Relaxed structures: amorphous Ba0.8Sc0.2O1.1 on 4H-SiC

The learned potential PET-MAD made the insulator by melting and quenching. DFT then relaxed each cell, the stacks only partly.

A cell of the glass alone (32 Ba, 44 O and 8 Sc atoms), relaxed in r2SCAN:
84
Lattice="11.2611 0.5155 -0.1848 0.5155 12.2732 0.5961 -0.1848 0.5961 13.178" pbc="T T T"
Ba 9.874 1.513 0.35
O 3.871 6.548 0.478
O 4.154 11.669 0.648
O 0.931 6.48 0.7
Sc 10.137 10.531 0.732
Ba 2.08 1.234 0.932
O 3.835 3.094 0.927
Ba 7.44 7.089 0.865
O 11.336 3.747 1.052
Ba 6.731 11.424 1.143
O 9.572 8.599 1.219
Ba 3.341 9.46 1.203
O 0.689 10.825 1.328
O 7.716 2.128 2.04
O 6.02 9.106 1.952
Ba 2.065 4.61 2.077
O 9.243 11.212 2.565
Ba 9.528 3.971 2.774
O 10.308 1.282 2.958
Sc 8.357 0.566 3.109
Ba 5.205 2.393 3.068
Ba 10.959 7.235 3.208
O 2.889 1.216 3.345
O 8.175 6.448 3.259
Ba 4.65 6.891 3.3
Ba 7.917 9.333 3.812
Ba 11.625 11.098 3.803
O 2.321 6.638 4.122
O 6.944 12.115 4.152
O 0.291 4.231 4.429
O 4.963 4.541 4.655
Ba 0.902 1.477 4.764
Ba 4.393 11.366 4.832
O 10.631 8.953 4.944
Ba 7.118 5.616 5.422
O 4.823 8.401 5.352
Ba 2.59 4.544 5.651
O 9.283 12.297 5.717
O 4.99 0.783 5.882
O 2.025 10.999 5.945
Ba 2.204 8.15 6.208
Sc 7.308 12.137 6.228
O 8.331 3.687 6.533
O 7.072 10.178 6.53
Ba 10.494 5.071 6.717
Sc 5.811 8.687 7.027
Ba 9.588 1.467 7.135
Ba 9.749 9.937 7.096
O 0.531 2.492 7.151
Ba 5.94 2.798 7.232
O 6.693 7.003 7.581
O 2.292 5.979 7.757
O 7.726 12.856 8.208
O 4.52 9.344 8.405
Ba 2.081 10.808 8.458
O 0.729 8.427 8.623
Ba 5.298 11.818 8.761
Ba 4.625 5.921 8.992
O 11.077 5.646 9.162
Ba 1.751 2.885 9.286
O 4.537 3.362 9.337
Sc 1.169 6.564 9.398
O 11.063 11.62 9.383
O 9.086 9.298 9.554
Ba 8.306 6.95 9.892
O 3.144 12.608 10.031
Sc 10.925 9.659 10.107
Ba 8.5 11.707 10.633
O 2.649 6.16 10.878
O 6.047 6.917 11.05
Ba 4.203 1.262 11.129
Ba 4.918 9.153 11.092
O 0.266 7.405 11.209
O 6.074 11.496 11.259
O 0.604 2.142 11.626
Ba 11.148 5.188 11.846
Ba 1.2 11.858 11.832
O 2.516 9.417 12.001
O 10.459 10.276 12.053
Ba 4.633 5.155 12.358
O 9.103 6.861 12.448
Sc 2.116 7.507 12.378
Sc 10.375 8.32 12.796
O 8.855 12.522 12.994

A cell of the glass alone (32 Ba, 44 O and 8 Sc atoms), relaxed in r2SCAN:
84
Lattice="12.6822 0.3199 0.0829 0.3199 11.7592 -0.2156 0.0829 -0.2156 12.775" pbc="T T T"
Ba 8.395 1.56 0.042
Sc 5.492 11.037 0.162
O 6.45 3.171 0.326
Ba 8.085 8.942 0.445
O 0.61 1.228 0.522
O 4.01 0.805 0.57
O 10.27 3.189 0.646
O 2.744 6.326 0.633
O 10.481 8.319 1.007
Ba 0.568 7.604 1.098
O 9.557 11.116 1.068
O 8.279 6.402 1.529
O 12.495 10.443 1.829
O 6.526 10.911 1.832
Ba 5.48 2.155 2.323
Ba 2.181 1.11 2.404
Ba 11.323 1.29 2.407
Sc 10.662 9.893 2.383
O 11.317 6.043 2.623
O 3.198 3.34 2.71
Ba 9.13 4.102 2.673
Sc 9.57 7.275 2.815
O 8.047 1.694 2.931
Sc 8.241 11.415 2.872
Ba 3.362 5.837 3.034
O 8.602 9.144 2.971
O 10.276 11.35 3.845
O 1.341 7.199 3.904
O 11.163 8.526 3.949
Sc 12.199 6.856 4.217
Ba 5.781 9.3 4.197
O 0.43 0.797 4.25
Ba 0.396 10.08 4.45
O 9.138 6.25 4.575
O 7.383 11.408 4.708
O 10.488 3.45 4.953
O 4.634 6.943 4.954
Ba 0.375 2.931 5.447
Ba 8.968 1.478 5.508
Ba 9.28 9.502 5.64
Ba 6.78 5.993 5.804
Sc 10.186 5.174 5.881
O 12.047 5.885 6
O 7.095 8.389 6.199
Ba 2.536 7.5 6.394
O 4.592 10.007 6.366
O 0.821 9.616 6.92
Ba 6.179 0.104 7.288
O 9.276 11.647 7.269
O 9.151 5.113 7.545
Sc 5.548 8.574 7.577
Ba 2.732 11.047 7.826
O 12.791 2.668 7.912
O 5.879 6.62 8.145
Ba 11.489 0.566 8.345
Ba 4.417 4.617 8.543
O 2.117 6.04 8.455
O 6.154 2.432 8.574
Ba 12.759 5.012 8.844
O 6.672 9.711 8.794
O 3.965 8.934 8.978
Ba 8.401 7.113 9.072
Ba 12.816 8.771 9.182
Ba 8.428 3.329 9.285
Ba 8.836 10.893 9.637
O 0.383 10.99 9.918
O 4.097 11.678 9.88
O 10.305 8.844 10.028
Sc 5.195 10.072 10.143
O 9.755 1.352 10.448
O 8.377 5.409 10.903
Ba 3.201 7.137 10.922
Ba 5.121 1.876 10.995
O 4.268 4.413 10.971
O 12.747 4.714 11.38
O 6.752 11.209 11.394
Ba 11.974 2.271 11.516
O 1.045 8.438 11.551
Ba 2.219 10.876 11.698
O 4.689 9.297 11.975
Ba 11.539 10.153 11.981
Ba 6.412 5.269 12.473
Ba 10.522 5.559 12.531
Ba 2.308 3.873 12.614

A cell of the glass alone (32 Ba, 44 O and 8 Sc atoms), relaxed in r2SCAN:
84
Lattice="12.4896 -0.1018 0.308 -0.1018 11.8794 -0.2201 0.308 -0.2201 12.5222" pbc="T T T"
O 7.674 0.738 0.181
Ba 2.071 1.558 0.218
O 4.422 2.198 0.543
O 2.709 10.832 0.601
O 6.564 5.56 0.749
O 9.556 8.421 0.744
Sc 3.337 8.94 0.712
O 5.348 8.888 0.748
Ba 1.441 5.585 1.061
Ba 9.061 5.933 1.116
Ba 5.217 11.763 1.446
Ba 11.578 9.627 1.476
O 1.637 8.201 1.733
O 10.427 0.438 1.92
Sc 8.557 1.171 1.917
O 8.832 3.154 2.043
Ba 11.459 2.822 2.074
O 1.479 3.285 2.444
Ba 5.739 6.902 2.662
Ba 8.155 9.437 2.848
Ba 3.97 3.275 2.859
O 12.065 5.345 3.137
Ba 1.99 11.085 3.094
O 7.415 0.276 3.226
O 3.144 6.003 3.212
O 3.745 9.19 3.175
O 8.338 6.682 3.32
O 3.872 0.821 3.586
Sc 2.299 7.784 3.585
O 10.402 9.598 3.733
Sc 0.555 4.205 4.119
Ba 8.034 4.342 4.336
O 11.721 2.605 4.643
Ba 10.829 7.259 4.613
O 5.533 4.767 4.681
O 0.934 8.635 4.813
Ba 10.866 -0.06 4.998
Sc 4.539 9.285 5.019
O 6.439 9.659 5.131
O 2.369 4.029 5.161
Sc 3.814 5.532 5.217
O 3.697 7.562 5.507
Ba 6.593 0.366 5.569
Ba 2.682 1.511 5.865
O 3.367 10.639 5.875
O 0.551 11.578 6.006
Sc 1.532 9.882 6.24
O 12.468 5.042 6.364
O 8.989 0.143 6.624
O 8.394 3.813 6.851
Ba 10.791 3.075 6.971
O 9.804 7.545 7.027
Sc 1.639 4.553 7.094
O 3.66 5.161 7.231
O 4.789 1.659 7.252
Ba 8.177 9.529 7.38
Ba 5.862 3.839 7.537
O 1.247 2.807 7.897
Ba 12.104 7.178 7.978
O 1.578 9.232 8.107
Ba 4.134 11.528 8.306
Ba 8.595 5.957 8.498
Ba 3.303 7.236 8.61
Ba 0.29 0.534 8.692
O 6.429 11.114 8.702
Ba 8.415 1.032 8.818
O 1.379 5.684 8.753
O 10.797 1.932 9.544
O 10.66 6.083 9.847
O 7.511 7.898 9.827
O 9.22 10.745 9.796
Ba 3.139 3.246 9.88
O 5.605 4.231 10.101
O 2.47 0.64 10.192
Ba 12.113 4.069 10.314
Ba 1.841 9.978 10.667
Ba 10.111 8.456 10.773
Ba 6.997 10.184 10.911
Ba 5.85 6.659 11.328
O 3.447 7.934 11.383
O 12.011 10.202 11.517
Ba 10.51 0.254 11.657
O 1.261 3.517 11.811
Ba 6.743 3.015 12.146

A cell of the glass alone (32 Ba, 44 O and 8 Sc atoms), relaxed in r2SCAN:
84
Lattice="12.4051 -0.1062 -0.1872 -0.1062 12.5219 0.1505 -0.1872 0.1505 12.1884" pbc="T T T"
Ba 10.244 5.166 -0.055
Ba 1.05 2.693 0.193
O 9.218 7.675 0.224
Ba 4.223 0.773 0.587
O 9.321 2.828 0.848
Ba 2.619 6.12 0.877
O 4.06 3.759 0.954
O 6.615 0.984 1.318
O 1.56 12.488 1.304
Ba 2.536 9.933 1.419
Ba 8.9 0.352 1.693
Ba 6.813 3.596 1.794
O 7.114 6.147 2.308
O 0.166 9.079 2.39
O 3.51 7.775 2.588
Ba 9.271 7.46 2.798
O 0.971 2.555 2.898
Sc 1.647 0.722 2.977
Ba 10.752 3.027 3.113
O 3.587 0.938 3.328
Ba 3.323 3.598 3.688
O 10.284 5.362 3.669
O 8.496 1.812 3.922
Ba 6.086 0.79 3.97
Ba 5.584 7.408 3.975
Ba 1.455 7.505 4.007
Ba 12.018 10.301 4.227
O 0.801 0.124 4.685
O 5.645 3.283 4.782
O 7.744 8.534 4.888
O 1.563 5.138 5.121
Ba 8.131 4.32 5.179
O 11.037 8.28 5.521
O 1.827 9.645 5.452
Ba 11.528 5.609 5.822
Ba 0.721 2.479 5.9
O 10.658 3.105 6.087
Sc 9.189 8.132 6.162
O 4.373 7.506 6.321
Ba 2.968 12.237 6.26
O 3.232 2.629 6.474
O 5.666 0.633 6.569
Ba 8.656 1.128 6.562
Sc 5.309 2.57 6.714
O 9.07 6.27 6.94
Sc 2.944 8.811 6.854
Ba 3.078 5.359 7.11
O 7.25 3.087 7.208
Ba 6.368 8.827 7.697
O 3.905 10.193 7.849
O 9.172 8.971 7.929
O 1.821 7.819 8.14
Ba 11.858 9.226 8.075
O 2.371 0.596 8.391
O 1.216 3.846 8.419
Sc 2.752 2.521 8.686
Ba 11.012 3.154 8.732
O 4.607 3.46 8.654
O 9.502 1.057 8.882
Ba 6.745 4.873 8.864
Sc 9.314 6.75 8.925
Ba 4.93 12.055 9.364
O 7.48 7.251 9.564
O 11.119 7.337 9.568
O 9.303 4.844 9.744
Ba 0.964 6.147 9.95
O 6.158 10.007 9.872
O 11.343 10.79 10.112
Ba 3.639 8.829 10.243
Sc 10.39 12.549 10.395
Ba 8.491 9.747 10.541
O 11.82 1.43 10.598
Ba 1.281 12.227 10.693
O 3.007 2.422 10.756
O 3.738 5.954 10.838
Ba 8.026 2.196 10.897
Sc 4.276 4.062 11.161
O 6.287 4.202 11.374
O 3.508 11.212 11.429
O 8.927 12.261 11.675
O 1.666 8.402 11.754
Ba 6.587 6.912 11.996
Ba 11.598 8.766 11.959
O 0.12 5.274 12.217

A cell of the glass alone (32 Ba, 44 O and 8 Sc atoms), relaxed in r2SCAN:
84
Lattice="12.8233 0.4985 0.3402 0.4985 11.7929 0.1577 0.3402 0.1577 12.4622" pbc="T T T"
O 5.442 6.272 0.297
O 3.587 10.943 0.325
O 11.497 6.232 0.545
O 8.507 1.424 0.661
Ba 7.175 8.14 0.672
O 8.469 5.716 0.758
O 12.788 0.887 1.043
Ba 4.959 1.556 1.039
O 1 9.293 1.018
O 1.323 5.311 1.503
Sc 1.932 10.945 1.491
O 6.094 3.81 1.776
Sc 10.153 5.61 1.895
O 3.013 2.535 2.042
O 10.501 9.791 2.05
Ba 8.285 11.123 2.056
Ba 0.574 2.764 2.329
Ba 3.774 5.079 2.326
O 10.412 3.744 2.406
Ba 12.596 7.934 2.608
Ba 7.997 2.633 2.842
O 7.284 8.541 3.02
O 5.828 0.725 3.235
O 1.917 11.259 3.399
Ba 11.977 11.552 3.449
O 10.444 6.427 3.692
Ba 3.303 1.028 4.199
Ba 6.857 6.15 4.353
Ba 9.533 8.776 4.419
O 4.366 5.899 4.808
O 12.292 9.375 4.821
Ba 6.302 10.144 4.761
O 11.429 1.65 4.929
O 8.865 11.385 4.888
O 1.302 2.793 5.003
Ba 10.488 4.098 5.107
O 8.045 3.938 5.292
Ba 1.938 9.597 5.353
Ba 6.917 1.738 5.969
Sc 12.924 1.982 6.189
O 6.96 7.87 6.236
O 4.317 10.006 6.189
O 4.55 1.803 6.318
Ba 3.328 3.908 6.496
O 1.49 11.665 6.698
Ba 10.409 11.734 6.668
Ba 4.429 7.428 6.811
Ba 11.907 7.757 6.773
O 10.15 9.332 7.371
O 11.678 2.678 7.625
O 1.347 8.015 7.588
Ba 3.87 11.873 8.112
O 8.5 1.791 8.21
Ba 7.868 8.937 8.273
O 5.063 5.245 8.375
Ba 7.556 4.644 8.522
O 2.495 2.66 8.731
Sc 10.268 2.298 8.993
Ba 13.047 11.087 9.031
O 12.206 6.474 9.051
Sc 0.828 7.151 9.304
Ba 13.041 4.113 9.352
O 7.921 6.914 9.736
O 10.161 3.904 10.112
O 2.107 11.046 10.076
Ba 4.152 3.749 10.18
O 5.211 9.469 10.198
O 10.87 0.923 10.269
Ba 5.435 6.97 10.33
O 4.866 1.04 10.576
O 2.036 6.173 10.631
O 12.937 9.1 10.733
Ba 7.664 1.393 10.836
Ba 10.241 6.4 10.772
O 6.691 3.896 10.999
Ba 2.061 1.271 11.186
Ba 2.66 8.977 11.327
Sc 5.46 10.99 11.439
O 0.657 3.472 11.641
Sc 0.913 5.331 12.173
O 7.234 10.91 12.297
Ba 11.065 2.711 12.438
Ba 12.025 10.78 12.411
Sc 7.069 4.927 12.675

A cell of the glass alone (32 Ba, 44 O and 8 Sc atoms), relaxed in r2SCAN:
84
Lattice="12.3539 0.5773 0.4425 0.5773 12.6739 -0.2835 0.4425 -0.2835 12.2426" pbc="T T T"
Ba 9.867 12.745 0.088
O 1.726 2.326 0.255
O 2.058 6.775 0.544
Ba 1.067 9.425 0.507
Ba 11.392 2.685 0.574
Ba 3.95 3.844 0.575
Ba 9.498 8.652 0.797
O 8.226 10.989 0.929
Ba 5.488 11.03 0.961
O 6.063 2.284 1.472
O 9.605 6.124 1.525
Ba 12.249 5.848 1.646
O 2.761 0.436 1.89
Sc 1.723 2.149 2.438
O 10.961 9.823 2.588
O 9.589 1.375 2.76
O 12.232 3.516 2.83
Ba 8.037 3.362 2.872
O 2.969 3.597 2.942
Ba 2.658 6.722 3.128
O 1.659 9.064 3.172
Ba 9.256 11.654 3.262
O 5.111 11.274 3.405
Ba 2.677 11.453 3.418
Ba 4.822 1.35 3.539
O 12.176 7.106 3.924
Sc 12.141 9.104 4.003
Ba 9.544 6.684 4.073
O 1.467 1.332 4.416
Ba 11.075 2.37 4.611
O 9.603 4.397 4.799
O 6.421 2.975 5
O 8.416 11.014 5.4
Ba 2.057 3.913 5.463
O 2.6 6.445 5.59
Ba 6.003 10.78 5.788
O 11.756 9.449 5.877
O 4.901 0.557 6.475
Ba 1.777 8.742 6.556
Sc 5.585 2.385 6.676
O 9.061 7.253 6.72
Ba 2.309 0.678 6.897
Ba 11.631 6.792 6.892
Ba 8.266 4.543 6.962
Ba 9.632 9.922 7.078
O 2.824 10.961 7.089
O 3.818 3.139 7.2
O 0.704 4.378 7.691
Ba 3.97 5.802 7.712
O 6.802 2.503 8.315
O 6.716 10.257 8.333
O 6.358 5.479 8.516
O 12.447 8.325 8.71
O 9.952 3.941 8.841
Ba 7.463 7.694 8.777
O 12.372 1.86 9.094
Ba 5.467 0.28 9.243
Sc 11.885 3.801 9.206
Ba 1.031 11.626 9.18
Ba 9.242 1.476 9.294
O 3.383 7.693 9.33
Ba 4.329 9.994 9.553
Sc 5.871 3.891 9.728
O 10.879 11.144 9.809
Ba 2.524 2.571 9.978
Sc 11.277 9.165 10.029
Ba 1.308 6.22 10.062
O 2.901 -0.001 10.219
O 4.018 4.65 10.161
O 9.545 8.253 10.246
Ba 8.112 10.442 10.545
O 5.275 2.178 10.819
O 7.528 0.345 10.873
O 12.206 4.444 11.08
O 6.19 8.883 11.209
Ba 9.36 4.986 11.343
O 6.905 4.215 11.406
Ba 4.683 6.882 11.389
O 12.141 8.615 11.702
O 9.226 2.379 11.812
Sc 7.128 2.098 11.852
O 3.551 10.543 12.057
Sc 2.393 -0.185 12.202
O 13.334 12.702 12.181

A periodic stack with two interfaces, and hydrogen caps where the channel is cut (32 Ba, 120 C, 24 H, 56 O, 8 Sc and 120 Si atoms), relaxed in r2SCAN:
360
Lattice="9.2284 5.328 0 -9.2284 5.328 0 0 0 52.7643" pbc="T T T"
Si -4.593 2.656 0.012
Si 4.588 2.654 0.034
Si -1.596 8.02 0.021
C 1.53 4.432 0.511
C -1.557 4.458 0.543
Si -6.153 5.308 0.493
C -0.005 7.125 0.537
C -3.068 1.788 0.629
C -0.014 1.753 0.615
C 4.615 4.446 0.602
C 7.692 4.458 0.634
C 3.087 7.095 0.621
C 3.057 1.772 0.673
C -4.603 4.428 0.669
C -3.103 7.112 0.666
C 1.532 9.746 0.657
Si 1.529 4.441 2.449
Si -0.011 1.774 2.49
Si -1.535 4.447 2.458
Si 4.618 4.445 2.495
Si 7.688 4.45 2.504
Si -3.075 7.106 2.521
Si 0.001 7.1 2.466
Si 3.077 7.093 2.501
Si 6.156 7.1 2.504
Si 3.072 1.787 2.572
Si -4.6 4.431 2.57
Si 1.525 9.757 2.566
C -1.538 0.888 3.142
C 1.538 0.888 3.142
C -6.152 3.552 3.142
C -3.076 3.552 3.142
C 0 3.552 3.142
C 3.076 3.552 3.142
C 6.152 3.552 3.142
C -4.614 6.216 3.142
C -1.538 6.216 3.142
C 1.538 6.216 3.142
C 4.614 6.216 3.142
C 0 8.88 3.142
Si -1.538 0.888 5.036
Si 1.538 0.888 5.036
Si -6.152 3.552 5.036
Si -3.076 3.552 5.036
Si 0 3.552 5.036
Si 3.076 3.552 5.036
Si 6.152 3.552 5.036
Si -4.614 6.216 5.036
Si -1.538 6.216 5.036
Si 1.538 6.216 5.036
Si 4.614 6.216 5.036
Si 0 8.88 5.036
C -3.076 1.776 5.666
C 0 1.776 5.666
C 3.076 1.776 5.666
C -7.69 4.44 5.666
C -4.614 4.44 5.666
C -1.538 4.44 5.666
C 1.538 4.44 5.666
C 4.614 4.44 5.666
C 7.69 4.44 5.666
C -3.076 7.104 5.666
C 0 7.104 5.666
C 3.076 7.104 5.666
Si -3.076 1.776 7.554
Si 0 1.776 7.554
Si 3.076 1.776 7.554
Si -7.69 4.44 7.554
Si -4.614 4.44 7.554
Si -1.538 4.44 7.554
Si 1.538 4.44 7.554
Si 4.614 4.44 7.554
Si 7.69 4.44 7.554
Si -3.076 7.104 7.554
Si 0 7.104 7.554
Si 3.076 7.104 7.554
C 0 0 8.178
C -4.614 2.664 8.178
C -1.538 2.664 8.178
C 1.538 2.664 8.178
C 4.614 2.664 8.178
C -6.152 5.328 8.178
C -3.076 5.328 8.178
C 0 5.328 8.178
C 3.076 5.328 8.178
C 6.152 5.328 8.178
C -1.538 7.992 8.178
C 1.538 7.992 8.178
Si 0 0 10.071
Si -4.614 2.664 10.071
Si -1.538 2.664 10.071
Si 1.538 2.664 10.071
Si 4.614 2.664 10.071
Si -6.152 5.328 10.071
Si -3.076 5.328 10.071
Si 0 5.328 10.071
Si 3.076 5.328 10.071
Si 6.152 5.328 10.071
Si -1.538 7.992 10.071
Si 1.538 7.992 10.071
C -3.076 1.776 10.702
C 0 1.776 10.702
C 3.076 1.776 10.702
C -7.69 4.44 10.702
C -4.614 4.44 10.702
C -1.538 4.44 10.702
C 1.538 4.44 10.702
C 4.614 4.44 10.702
C 7.69 4.44 10.702
C -3.076 7.104 10.702
C 0 7.104 10.702
C 3.076 7.104 10.702
H -3.076 1.776 11.772
H 0 1.776 11.772
H 3.076 1.776 11.772
H -7.69 4.44 11.772
H -4.614 4.44 11.772
H -1.538 4.44 11.772
H 1.538 4.44 11.772
H 4.614 4.44 11.772
H 7.69 4.44 11.772
H -3.076 7.104 11.772
H 0 7.104 11.772
H 3.076 7.104 11.772
H -3.076 1.776 15.632
H 0 1.776 15.632
H 3.076 1.776 15.632
H -7.69 4.44 15.632
H -4.614 4.44 15.632
H -1.538 4.44 15.632
H 1.538 4.44 15.632
H 4.614 4.44 15.632
H 7.69 4.44 15.632
H -3.076 7.104 15.632
H 0 7.104 15.632
H 3.076 7.104 15.632
C -3.076 1.776 16.702
C 0 1.776 16.702
C 3.076 1.776 16.702
C -7.69 4.44 16.702
C -4.614 4.44 16.702
C -1.538 4.44 16.702
C 1.538 4.44 16.702
C 4.614 4.44 16.702
C 7.69 4.44 16.702
C -3.076 7.104 16.702
C 0 7.104 16.702
C 3.076 7.104 16.702
Si 0 0 17.333
Si -4.614 2.664 17.333
Si -1.538 2.664 17.333
Si 1.538 2.664 17.333
Si 4.614 2.664 17.333
Si -6.152 5.328 17.333
Si -3.076 5.328 17.333
Si 0 5.328 17.333
Si 3.076 5.328 17.333
Si 6.152 5.328 17.333
Si -1.538 7.992 17.333
Si 1.538 7.992 17.333
C 0 0 19.227
C -4.614 2.664 19.227
C -1.538 2.664 19.227
C 1.538 2.664 19.227
C 4.614 2.664 19.227
C -6.152 5.328 19.227
C -3.076 5.328 19.227
C 0 5.328 19.227
C 3.076 5.328 19.227
C 6.152 5.328 19.227
C -1.538 7.992 19.227
C 1.538 7.992 19.227
Si -3.076 1.776 19.85
Si 0 1.776 19.85
Si 3.076 1.776 19.85
Si -7.69 4.44 19.85
Si -4.614 4.44 19.85
Si -1.538 4.44 19.85
Si 1.538 4.44 19.85
Si 4.614 4.44 19.85
Si 7.69 4.44 19.85
Si -3.076 7.104 19.85
Si 0 7.104 19.85
Si 3.076 7.104 19.85
C -3.076 1.776 21.738
C 0 1.776 21.738
C 3.076 1.776 21.738
C -7.69 4.44 21.738
C -4.614 4.44 21.738
C -1.538 4.44 21.738
C 1.538 4.44 21.738
C 4.614 4.44 21.738
C 7.69 4.44 21.738
C -3.076 7.104 21.738
C 0 7.104 21.738
C 3.076 7.104 21.738
Si -1.538 0.888 22.369
Si 1.538 0.888 22.369
Si -6.152 3.552 22.369
Si -3.076 3.552 22.369
Si 0 3.552 22.369
Si 3.076 3.552 22.369
Si 6.152 3.552 22.369
Si -4.614 6.216 22.369
Si -1.538 6.216 22.369
Si 1.538 6.216 22.369
Si 4.614 6.216 22.369
Si 0 8.88 22.369
C -1.538 0.888 24.262
C 1.538 0.888 24.262
C -6.152 3.552 24.262
C -3.076 3.552 24.262
C 0 3.552 24.262
C 3.076 3.552 24.262
C 6.152 3.552 24.262
C -4.614 6.216 24.262
C -1.538 6.216 24.262
C 1.538 6.216 24.262
C 4.614 6.216 24.262
C 0 8.88 24.262
Si -7.684 4.456 24.822
Si -0.017 7.096 24.836
Si 3.085 7.087 24.815
Si -3.075 1.783 24.938
Si -0.005 1.785 24.909
Si 3.081 1.778 24.918
Si -4.607 4.443 24.882
Si -1.534 4.425 24.916
Si 1.532 4.43 24.902
Si 4.608 4.436 24.935
Si 7.675 4.453 24.923
Si -3.073 7.103 24.945
C -4.616 4.43 26.737
C -7.669 4.454 26.729
C -0.021 7.115 26.747
C 3.057 7.071 26.686
C 0.009 1.785 26.796
C -1.525 4.413 26.795
C 1.508 4.441 26.78
C 4.586 4.44 26.845
C 7.672 4.482 26.834
C -6.156 7.1 26.817
C -3.103 1.796 26.854
C -3.052 7.088 26.878
Si 1.535 7.993 26.863
Si 0.024 0.018 27.365
Si 1.537 2.693 27.44
Si -3.071 5.241 27.439
Si -6.096 5.308 27.407
Si -0.023 5.334 27.435
Si 3.01 5.325 27.44
Si 4.532 8.003 27.393
Si -1.524 2.648 27.523
Si 6.092 5.361 27.527
Si -4.617 7.978 27.498
Si -1.511 8.046 27.482
O 4.117 7.97 28.945
O -3.115 4.955 29.036
O -6.128 5.226 29.043
O -8.896 5.331 28.98
O 2.813 5.481 29.039
O -0.054 5.559 29.028
O 1.555 2.72 29.11
O -4.627 7.937 29.125
O -1.28 8.156 29.089
O -1.432 2.575 29.154
O 6.002 5.391 29.166
Ba 1.54 7.592 29.938
Sc -7.447 6.271 29.964
Ba -2.842 6.715 30.519
Ba -3.523 2.825 30.595
Ba 4.071 4.368 30.735
Ba 7.872 4.862 30.675
Ba -0.03 4.065 30.891
O -7.995 5.83 31.8
O 0.148 6.644 32.003
O 3.161 7.636 32.292
O -3.253 4.907 32.356
O -4.871 7.632 32.758
Ba -5.711 4.821 33.117
O 6.842 5.06 33.101
Sc 1.669 6.711 33.234
O -0.809 3.279 33.65
O 2.532 4.848 33.659
Ba -2.497 7.9 33.798
Ba -0.053 0.995 33.917
Sc -2.44 4.289 34.021
Sc 3.35 3.06 34.268
Ba 4.875 6.132 34.295
O -3.933 3.268 34.829
O 1.177 7.305 35.047
O 2.037 1.875 35.221
O 4.905 3.505 35.435
O -2.062 5.636 35.49
Ba 0.544 4.848 35.66
Ba -3.526 3.738 37.231
Ba -2.853 7.419 37.314
Ba 1.438 8.005 37.58
Ba 2.481 1.58 37.772
O 1.304 5.115 38.066
O -4.501 5.831 38.266
O 4.07 7.676 38.329
O -7.703 5.023 38.928
O -0.964 7.758 38.891
Ba 3.324 5.51 39.456
Ba -0.067 5.633 40.108
Ba -5.628 4.07 40.198
O 1.819 7.467 40.391
Ba -0.042 9.213 40.712
O 1.879 4.618 41.393
O -5.242 3.492 42.754
O -0.248 7.691 42.821
Ba 2.122 6.739 42.928
Ba 0.928 2.885 43.05
Ba -2.298 6.325 43.49
O -7.821 5.649 43.866
O -1.362 4.053 43.974
Sc -6.147 4.63 44.116
Ba -3.441 3.181 44.833
O -4.549 5.438 44.975
O 1.818 3.733 45.069
Ba -0.167 9.047 45.148
O 2.485 8.374 45.263
O -1.648 7.069 45.684
Ba 0.034 5.003 46.182
Ba 1.443 1.573 46.523
Ba -4.037 7.723 46.679
Sc 2.482 8.389 47.307
O 0.971 9.622 47.578
O -0.454 3.022 47.707
O 3.23 1.983 48.149
O 1.996 6.736 48.342
O -2.688 9.022 48.435
O -5.234 3.331 48.531
Ba -1.059 0.782 49.354
Ba 1.592 4.082 49.437
Ba -0.209 7.782 49.403
Ba -2.738 3.916 49.469
Sc 3.252 7.262 50.011
Ba -6.097 5.808 50.104
Sc 5.83 3.633 50.231
O -0.057 5.424 50.959
O 3.186 5.474 51.035
O 1.583 2.352 51.121
O -1.505 2.578 51.086
O 6.194 5.36 51.104
O -3.415 5.467 51.132
O 1.778 8.077 51.089
O 0.179 10.426 51.121
O 4.422 2.614 51.175
O -4.563 2.758 51.154
O -1.864 8.104 51.176
Si -0.031 5.346 52.582
Si 1.499 2.61 52.707
Si -1.532 2.657 52.699
Si 3.094 5.334 52.682
Si -3.115 5.379 52.713
Si 1.578 7.987 52.726
Si 0.007 10.633 52.712
Si 6.167 5.36 52.751
